Relaxed crystal structures

Ti4Ru2RhBi2 (I4/mmm), relaxed in r2SCAN:
{"group": "I4/mmm", "cell": {"a": 3.091, "c": 35.277}, "sites": [["Rh", "2a", 0, 0, 0], ["Ti", "4e", 0, 0, 0.4553], ["Ru", "4e", 0, 0, 0.0866], ["Ti", "4e", 0, 0, 0.3691], ["Bi", "4e", 0, 0, 0.1947]]}

Ti4Ru2RhPb2 (I4/mmm), relaxed in r2SCAN:
{"group": "I4/mmm", "cell": {"a": 3.105, "c": 33.68}, "sites": [["Rh", "2a", 0, 0, 0], ["Ti", "4e", 0, 0, 0.4538], ["Ru", "4e", 0, 0, 0.0902], ["Ti", "4e", 0, 0, 0.3648], ["Pb", "4e", 0, 0, 0.2027]]}

CsTi2Ru4As2 (I4/mmm), relaxed in r2SCAN:
{"group": "I4/mmm", "cell": {"a": 4.283, "c": 20.209}, "sites": [["Cs", "2a", 0, 0, 0], ["As", "4e", 0, 0, 0.3847], ["Ru", "8g", 0, 0.5, 0.1744], ["Ti", "4e", 0, 0, 0.2426]]}

Ti7RuRh5Hg2 (I4mm), relaxed in r2SCAN:
{"group": "I4mm", "cell": {"a": 2.997, "c": 52.599}, "sites": [["Ti", "2a", 0, 0, 0], ["Ru", "2a", 0, 0, 0.5299], ["Ti", "2a", 0, 0, 0.059], ["Rh", "2a", 0, 0, 0.5903], ["Ti", "2a", 0, 0, 0.1212], ["Rh", "2a", 0, 0, 0.6505], ["Ti", "2a", 0, 0, 0.1844], ["Hg", "2a", 0, 0, 0.7241], ["Rh", "2a", 0, 0, 0.47], ["Ti", "2a", 0, 0, 0.9366], ["Rh", "2a", 0, 0, 0.4029], ["Ti", "2a", 0, 0, 0.8732], ["Rh", "2a", 0, 0, 0.3435], ["Ti", "2a", 0, 0, 0.8098], ["Hg", "2a", 0, 0, 0.27]]}

Ti6ReOs4Bi (P4/mmm), relaxed in r2SCAN:
{"group": "P4/mmm", "cell": {"a": 3.088, "c": 20.314}, "sites": [["Bi", "1a", 0, 0, 0], ["Ti", "2h", 0.5, 0.5, 0.1212], ["Os", "2g", 0, 0, 0.1939], ["Ti", "2h", 0.5, 0.5, 0.2737], ["Os", "2g", 0, 0, 0.3463], ["Ti", "2h", 0.5, 0.5, 0.4249], ["Re", "1b", 0, 0, 0.5]]}

Ti6ReOs4Bi (P4/nmm), relaxed in r2SCAN:
{"group": "P4/nmm", "origin": 1, "cell": {"a": 4.376, "c": 21.574}, "sites": [["Bi", "2c", 0, 0.5, 0.06], ["Ti", "4f", 0, 0, 0.1452], ["Os", "2c", 0, 0.5, 0.2126], ["Os", "2c", 0, 0.5, 0.7882], ["Ti", "4f", 0, 0, 0.2872], ["Os", "2c", 0, 0.5, 0.3552], ["Os", "2c", 0, 0.5, 0.6446], ["Ti", "4f", 0, 0, 0.4294], ["Re", "2c", 0, 0.5, 0.4998]]}

CsTi4Ru10Al4As2 (I4/mmm), relaxed in r2SCAN:
{"group": "I4/mmm", "cell": {"a": 4.287, "c": 38.054}, "sites": [["Cs", "2a", 0, 0, 0], ["As", "4e", 0, 0, 0.4377], ["Ru", "8g", 0, 0.5, 0.0919], ["Ru", "8g", 0, 0.5, 0.1709], ["Ru", "4d", 0, 0.5, 0.25], ["Al", "4e", 0, 0, 0.1292], ["Ti", "4e", 0, 0, 0.2104], ["Al", "4e", 0, 0, 0.2887], ["Ti", "4e", 0, 0, 0.3654]]}

CsTi4Ru10Al4Sb2 (I4/mmm), relaxed in r2SCAN:
{"group": "I4/mmm", "cell": {"a": 4.295, "c": 39.562}, "sites": [["Cs", "2a", 0, 0, 0], ["Sb", "4e", 0, 0, 0.4386], ["Ru", "8g", 0, 0.5, 0.0985], ["Ru", "8g", 0, 0.5, 0.1741], ["Ru", "4d", 0, 0.5, 0.25], ["Al", "4e", 0, 0, 0.1341], ["Ti", "4e", 0, 0, 0.2118], ["Al", "4e", 0, 0, 0.2875], ["Ti", "4e", 0, 0, 0.3619]]}

CsTi4Ru4Os6Al4As2 (I4/mmm), relaxed in r2SCAN:
{"group": "I4/mmm", "cell": {"a": 4.302, "c": 38.154}, "sites": [["Cs", "2a", 0, 0, 0], ["As", "4e", 0, 0, 0.438], ["Ru", "8g", 0, 0.5, 0.0915], ["Os", "8g", 0, 0.5, 0.1705], ["Os", "4d", 0, 0.5, 0.25], ["Al", "4e", 0, 0, 0.129], ["Ti", "4e", 0, 0, 0.21], ["Al", "4e", 0, 0, 0.2891], ["Ti", "4e", 0, 0, 0.3666]]}

CsTi6Ru8Os8Al8As2 (P4/mmm), relaxed in r2SCAN:
{"group": "P4/mmm", "cell": {"a": 4.288, "c": 28.164}, "sites": [["Cs", "1a", 0, 0, 0], ["As", "2h", 0.5, 0.5, 0.0841], ["Ru", "4i", 0, 0.5, 0.1246], ["Al", "2g", 0, 0, 0.1755], ["Ti", "2h", 0.5, 0.5, 0.1813], ["Os", "4i", 0, 0.5, 0.2319], ["Ti", "2g", 0, 0, 0.2861], ["Al", "2h", 0.5, 0.5, 0.2867], ["Os", "4i", 0, 0.5, 0.34], ["Ti", "2h", 0.5, 0.5, 0.3947], ["Al", "2g", 0, 0, 0.3945], ["Ru", "4i", 0, 0.5, 0.4478], ["Al", "1b", 0, 0, 0.5], ["Al", "1d", 0.5, 0.5, 0.5]]}
